Relaxed surfaces of Cu2BeGeSe4 (I-4)

Miller indices refer to the conventional cell with roughly a = 5.5 Å, c = 10.8 Å. A slab's termination, or an adsorbate's site, needn't be the most stable one. Unless it was free, the lattice is the bulk crystal's, which may come from another functional.

A (101) slab (3 Be, 6 Cu, 3 Ge and 12 Se atoms), relaxed in r2SCAN+rVV10 with the first 10 atoms held:
24
Lattice="5.481 0 0 -2.7405 5.9884 0 0 0 28.1296" pbc="T T F"
Se 1.438 5.383 11.313
Cu 2.741 3.48 11.943
Se 1.309 1.636 12.46
Cu 0 5.847 13.162
Se -1.438 4.073 13.858
Ge 0 2.226 14.38
Se 4.172 0.32 15.016
Be 2.741 4.593 15.598
Se 1.438 2.875 16.186
Cu 2.741 0.972 16.817
Se 0.931 4.029 7.32
Cu 2.634 5.339 7.895
Cu 2.461 2.779 8.59
Se 1.377 0.639 8.977
Ge 0.065 4.723 9.46
Se -1.292 2.841 10.136
Be 0.015 1.096 10.739
Se -1.446 5.113 17.32
Cu 0.083 3.423 18.109
Se 4.123 1.585 18.634
Ge 2.748 5.672 19.3
Be 2.395 1.939 19.876
Se 1.409 3.859 20.029
Se 1.409 0.405 20.984

A (110) slab (6 Be, 12 Cu, 6 Ge and 24 Se atoms), relaxed in r2SCAN+rVV10:
48
Lattice="7.7514 0 0 0 10.6491 0 0 0 25.7671" pbc="T T F"
Se 5.638 1.59 7.105
Se 7.558 6.139 7.738
Ge 3.494 0.773 8.04
Cu 5.781 10.177 8.25
Se 3.834 9 8.76
Se 0.275 9.522 8.821
Be 5.891 2.858 8.883
Se 4.055 4.166 8.868
Se 0.051 4.04 9.029
Cu 6.083 7.799 8.975
Cu 2.165 2.774 9.143
Be 0.77 7.398 9.181
Cu 3.965 10.618 10.586
Se 5.831 1.543 10.805
Ge 7.744 0.068 10.89
Ge 3.815 5.329 10.907
Se 1.854 6.729 10.96
Se 1.987 1.418 11.071
Cu 7.726 5.215 11.105
Se 5.794 6.687 11.087
Se 7.656 9.212 12.743
Cu 5.753 2.76 12.842
Be 5.756 8.02 12.84
Se 3.993 9.363 12.798
Be 1.995 2.695 12.928
Cu 1.998 8.085 12.925
Se 0.096 3.887 13.024
Se 3.758 4.038 12.969
Se 1.957 1.362 14.68
Se 5.765 6.742 14.696
Cu 0.026 10.539 14.662
Se 5.897 1.404 14.807
Ge 3.937 0.005 14.86
Ge 0.007 5.393 14.877
Se 1.92 6.868 14.962
Cu 3.786 5.293 15.181
Be 6.981 2.073 16.586
Cu 5.587 8.099 16.624
Se 7.7 9.365 16.738
Cu 1.668 2.475 16.792
Se 7.476 4.197 16.946
Be 1.86 8.183 16.884
Se 3.696 9.49 16.899
Se 3.918 3.675 17.007
Cu 1.971 4.853 17.517
Ge 4.257 6.098 17.727
Se 0.194 0.815 18.029
Se 2.114 6.915 18.662

A (101) slab (6 Be, 12 Cu, 6 Ge and 24 Se atoms), relaxed in r2SCAN+rVV10 with the first 22 atoms held:
48
Lattice="6.5857 0 0 -2.0241 9.9679 0 0 0 28.7603" pbc="T T F"
Se -0.009 1.437 11.313
Se 2.272 6.421 11.313
Cu 4.305 1.044 11.943
Cu 0 6.028 11.943
Se 3.224 3.113 12.46
Se -1.081 8.097 12.46
Cu 1.012 2.551 13.162
Cu 3.293 7.535 13.162
Se -0.003 4.596 13.858
Se 2.277 9.58 13.858
Ge 4.305 4.058 14.38
Ge 0 9.042 14.38
Se 0.836 1.057 15.016
Se 3.117 6.041 15.016
Be 5.317 0.581 15.598
Be 1.012 5.565 15.598
Se 4.296 2.481 16.186
Se -0.009 7.464 16.186
Cu 2.024 2.088 16.817
Cu 4.305 7.072 16.817
Se 0.943 4.157 17.333
Se 3.224 9.14 17.333
Se 5.524 2.478 7.44
Se 1.343 7.121 7.447
Cu 5.974 0.374 7.983
Cu 3.685 1.724 8.732
Cu -0.532 6.604 8.671
Se 2.275 3.622 8.912
Se 4.55 8.442 9.014
Ge 2.207 7.896 9.399
Ge 0.049 3.034 9.466
Se 5.387 4.976 10.186
Se 1.098 9.939 10.151
Be 3.241 4.527 10.669
Be -1.021 9.529 10.695
Cu 5.347 3.51 18.077
Cu 1.071 8.418 18.115
Se 2.087 0.579 18.651
Se 4.22 5.577 18.67
Ge 6.336 0.283 19.195
Ge 1.961 4.979 19.299
Be 3.089 2.009 19.896
Be 5.129 7.035 19.886
Se 5.233 2.183 20.07
Se 0.687 6.884 20.085
Cu 2.348 8.392 20.266
Se 2.071 3.482 21.053
Se 4.442 8.709 21.056

A (112) slab (4 Be, 8 Cu, 4 Ge and 16 Se atoms), relaxed in r2SCAN+rVV10 with the first 16 atoms held:
32
Lattice="6.5857 0 0 0 7.7514 0 0 0 24.4398" pbc="T T F"
Se 0.943 1.933 10.203
Se 4.302 3.967 10.358
Se 0.836 5.818 10.351
Se 4.296 7.66 10.365
Cu 2.024 0 11.103
Cu 5.317 1.938 11.103
Ge 2.024 3.876 11.103
Be 5.317 5.814 11.103
Se 5.248 5.809 13.337
Se 2.021 0.091 13.492
Se 5.141 1.942 13.484
Se 2.016 3.785 13.499
Ge 6.329 0 14.236
Be 3.036 1.938 14.236
Cu 6.329 3.876 14.236
Cu 3.036 5.814 14.236
Se 3.232 5.85 7.021
Se 6.556 0.13 7.175
Se 3.13 1.971 7.165
Se 0.021 3.819 7.217
Ge 4.284 0.023 7.934
Be 1.001 2 7.947
Cu 4.373 3.933 7.895
Cu 1.006 5.833 7.912
Se 3.019 1.897 16.448
Se 6.137 3.891 16.69
Se 2.818 5.595 16.658
Cu 3.974 7.563 16.713
Se 6.298 7.573 16.666
Cu 0.739 1.929 16.772
Be 0.712 5.646 16.778
Ge 3.923 3.717 17.889

A (213) slab (6 Be, 12 Cu, 6 Ge and 24 Se atoms), relaxed in r2SCAN+rVV10 with the first 18 atoms held:
48
Lattice="6.5857 0 0 2.2808 12.0419 0 0 0 26.1031" pbc="T T F"
Be 7.598 8.54 10.965
Se 0.943 0.47 11.104
Cu 4.305 10.411 11.469
Se 4.302 2.393 11.783
Cu 5.317 0.24 11.973
Se 0.836 4.182 12.257
Ge 2.024 2.111 12.478
Se 4.296 5.958 12.751
Be 5.317 3.982 12.982
Se 7.529 7.954 13.121
Cu 2.024 5.854 13.486
Se 4.302 9.877 13.8
Cu 5.317 7.725 13.991
Se 7.422 11.667 14.274
Ge 2.024 9.596 14.495
Se 2.016 1.4 14.768
Be 5.317 11.467 14.999
Se 5.248 3.397 15.138
Se 5.569 9.979 6.815
Se 2.327 11.623 7.692
Se 3.173 1.391 8.198
Cu 5.98 8.261 8.165
Cu 3.719 9.791 8.264
Ge 6.652 11.399 8.412
Se 6.622 3.053 8.596
Be 1.034 1.163 8.945
Se 3.247 5.055 8.964
Cu 4.429 3.03 9.414
Se 6.571 6.863 9.822
Cu 1.103 4.654 9.894
Se 3.107 8.712 10.237
Ge 4.236 6.572 10.437
Se 6.581 10.534 10.709
Cu 6.317 1.265 15.623
Se 1.992 5.19 15.767
Cu 3.092 3.04 16.128
Se 5.132 7.05 16.324
Be 2.998 6.924 16.435
Ge 6.309 4.962 16.599
Se 2.047 8.832 16.816
Cu 6.315 8.918 16.943
Se 5.333 10.981 17.149
Cu 3.047 10.873 17.455
Se 6.233 0.761 17.973
Be 0.824 2.512 18.416
Se 2.955 2.617 18.447
Se 6.356 4.369 18.8
Ge 3.916 0.438 19.011

A (102) slab (6 Be, 12 Cu, 6 Ge and 24 Se atoms), relaxed in r2SCAN+rVV10 with the first 16 atoms held:
48
Lattice="5.481 0 0 0 15.283 0 0 0 23.8808" pbc="T T F"
Se 4.05 5.508 10.889
Cu 0 3.599 10.988
Cu 0 7.42 10.988
Se 4.178 9.425 10.997
Be 0 11.241 10.988
Se 4.172 13.053 10.983
Ge 0 15.062 10.988
Se 4.043 1.695 11.082
Se 1.309 11.184 12.799
Be 2.741 1.634 12.897
Se 1.431 3.446 12.893
Ge 2.741 5.455 12.897
Cu 2.741 9.275 12.897
Cu 2.741 13.096 12.897
Se 1.438 15.101 12.906
Se 1.303 7.371 12.992
Se 4.052 13.45 6.846
Se 3.934 9.45 7.016
Se 4.119 1.636 7.05
Ge 5.408 3.653 7.24
Se 3.899 5.521 7.177
Be 5.104 15.072 7.642
Cu 5.045 7.49 7.696
Cu 4.954 11.479 7.696
Cu 2.93 13.136 8.889
Cu 2.764 1.739 9.02
Ge 2.758 9.394 9.023
Se 1.357 15.055 9.005
Se 1.442 3.708 9.136
Be 2.735 5.54 9.074
Se 1.435 7.359 9.072
Se 1.321 11.334 9.173
Se 3.952 1.604 14.746
Se 4.186 5.459 14.825
Se 4.174 9.101 14.811
Ge 5.463 11.103 14.806
Se 4.146 13.153 14.843
Cu 0.162 3.45 14.938
Be 0.113 7.298 14.946
Cu 0.17 15.135 14.993
Ge 1.905 1.539 16.011
Be 2.422 13.033 16.115
Cu 2.284 5.321 16.226
Cu 2.308 9.094 16.195
Se 1.386 11.231 16.718
Se 1.104 7.237 16.842
Se 1.42 14.727 17.042
Se 1.192 3.466 17.105

A (102) slab (6 Be, 12 Cu, 6 Ge and 24 Se atoms), relaxed in r2SCAN+rVV10 with the first 16 atoms held:
48
Lattice="5.481 0 0 0 15.283 0 0 0 23.8808" pbc="T T F"
Se 4.05 5.508 10.889
Cu 0 3.599 10.988
Cu 0 7.42 10.988
Se 4.178 9.425 10.997
Be 0 11.241 10.988
Se 4.172 13.053 10.983
Ge 0 15.062 10.988
Se 4.043 1.695 11.082
Se 1.309 11.184 12.799
Be 2.741 1.634 12.897
Se 1.431 3.446 12.893
Ge 2.741 5.455 12.897
Cu 2.741 9.275 12.897
Cu 2.741 13.096 12.897
Se 1.438 15.101 12.906
Se 1.303 7.371 12.992
Se 4.075 13.445 6.868
Se 3.955 9.444 7.03
Se 4.103 1.678 7.074
Ge 0.017 3.666 7.097
Se 3.906 5.508 7.174
Be 5.082 15.117 7.638
Cu 5.047 7.471 7.691
Cu 4.972 11.472 7.687
Cu 2.909 13.158 8.892
Cu 2.749 1.767 9.036
Ge 2.755 9.379 9.026
Se 1.345 15.075 9.005
Se 1.418 3.719 9.123
Be 2.743 5.505 9.053
Se 1.436 7.347 9.072
Se 1.326 11.334 9.173
Se 3.952 1.609 14.749
Se 4.188 5.456 14.83
Se 4.173 9.103 14.815
Ge 5.459 11.109 14.805
Se 4.143 13.158 14.842
Be 0.111 7.295 14.939
Cu 0.181 3.449 14.952
Cu 0.168 15.141 14.989
Ge 1.894 1.545 15.997
Be 2.417 13.047 16.112
Cu 2.287 5.278 16.223
Cu 2.304 9.107 16.199
Se 1.386 11.242 16.717
Se 1.137 7.226 16.817
Se 1.416 14.736 17.04
Se 1.187 3.442 17.139
